Relaxed structures: F-43m AlP(110) on F-43m BeTe(110)

2 cells of AlP(110) on 2 of BeTe(110), with [1-12] along [1-1-2]; the film is strained by +3.3% and +3.3% in the plane and −1.6% along its normal. The learned potential PET-MAD placed the film on the substrate, for up to three pairs of terminations. DFT then relaxed up to 6 Å on each side of the interface, with the rest of the substrate held and the rest of the film rigid, and the same atoms of each slab alone.

The interface (20 Al, 20 Be, 20 P and 20 Te atoms), relaxed in r2SCAN+rVV10:
80
Lattice="3.9915 5.6448 0 -3.9915 5.6448 0 0 0 50.4" pbc="T T F"
Te 0.005 1.301 6.596
Te 0.005 6.946 6.596
Be -1.991 8.058 7.237
Be 2.001 8.058 7.237
Be 0.002 0.013 8.677
Be 0.002 5.658 8.677
Te -1.993 4.237 8.76
Te 1.998 4.237 8.76
Te 0.002 1.399 10.724
Te 0.002 7.044 10.724
Be -1.994 8.457 10.751
Be 1.998 8.457 10.751
Be 0 0 12.721
Te -1.996 4.234 12.721
Te 1.996 4.234 12.721
Be 0 5.645 12.721
Te 0 1.411 14.716
Be -1.996 2.822 14.716
Be 1.996 2.822 14.716
Te 0 7.056 14.716
Be 0 0 16.712
Te -1.996 4.234 16.712
Te 1.996 4.234 16.712
Be 0 5.645 16.712
Te 0 1.411 18.708
Be -1.996 2.822 18.708
Be 1.996 2.822 18.708
Te 0 7.056 18.708
Be -0.002 0.003 20.704
Te -1.998 4.239 20.685
Te 1.994 4.239 20.685
Be -0.002 5.648 20.704
Te -0.004 1.412 22.702
Be 1.992 2.82 22.657
Te -0.004 7.057 22.702
Be 1.992 8.465 22.658
Te -2.001 4.256 24.628
Te 1.991 4.256 24.628
Be -0.005 0.066 24.776
Be -0.005 5.711 24.776
P -0.007 1.257 26.569
P -0.007 6.902 26.569
Al -2.002 8.228 26.707
Al 1.989 8.228 26.707
P -2.004 4.105 28.526
P 1.988 4.105 28.526
Al -0.008 5.479 28.485
Al -0.008 11.124 28.485
P -0.009 1.275 30.399
P -0.009 6.92 30.399
Al -2.005 8.299 30.417
Al 1.987 8.299 30.417
P -2.005 4.103 32.309
P 1.987 4.103 32.309
Al -0.009 5.482 32.309
Al -0.009 11.127 32.309
P -0.009 1.28 34.211
P -0.009 6.925 34.211
Al -2.005 8.305 34.21
Al 1.987 8.305 34.21
P -2.005 4.103 36.112
P 1.987 4.103 36.112
Al -0.009 5.482 36.112
Al -0.009 11.127 36.112
P -0.009 1.28 38.014
P -0.009 6.925 38.014
Al -2.005 8.305 38.013
Al 1.987 8.305 38.013
P -2.004 4.075 39.925
P 1.988 4.075 39.925
Al -0.006 5.467 39.893
Al -0.007 11.112 39.893
P -0.01 1.28 41.815
P -0.01 6.925 41.815
Al -2.004 8.298 41.881
Al 1.987 8.298 41.881
Al -0.011 5.076 43.257
Al -0.011 10.72 43.257
P -2.007 3.989 43.831
P 1.984 3.989 43.831

The strained slab of F-43m AlP(110) alone (20 Al and 20 P atoms), relaxed in r2SCAN+rVV10:
40
Lattice="3.9915 5.6448 0 -3.9915 5.6448 0 0 0 30.72" pbc="T T F"
P -0.018 1.174 6.69
P -0.017 6.818 6.689
Al -2.012 7.902 7.263
Al 1.979 7.903 7.263
Al -0.01 5.478 8.64
Al -0.011 11.124 8.641
P -2.009 4.108 8.707
P 1.984 4.108 8.706
P -0.012 1.258 10.598
P -0.011 6.902 10.597
Al -2.005 8.293 10.628
Al 1.986 8.294 10.628
P -2.009 4.103 12.509
P 1.982 4.103 12.509
Al -0.013 5.482 12.509
Al -0.013 11.127 12.509
P -0.013 1.28 14.411
P -0.013 6.925 14.411
Al -2.009 8.304 14.41
Al 1.983 8.304 14.41
P -2.009 4.103 16.312
P 1.982 4.103 16.312
Al -0.013 5.482 16.312
Al -0.013 11.127 16.312
P -0.013 1.28 18.214
P -0.013 6.925 18.214
Al -2.009 8.304 18.213
Al 1.983 8.304 18.213
P -2.008 4.075 20.125
P 1.984 4.075 20.125
Al -0.011 5.467 20.093
Al -0.011 11.112 20.093
P -0.015 1.28 22.015
P -0.015 6.925 22.015
Al -2.009 8.297 22.081
Al 1.983 8.297 22.081
Al -0.016 5.075 23.457
Al -0.015 10.72 23.457
P -2.011 3.989 24.031
P 1.98 3.989 24.031
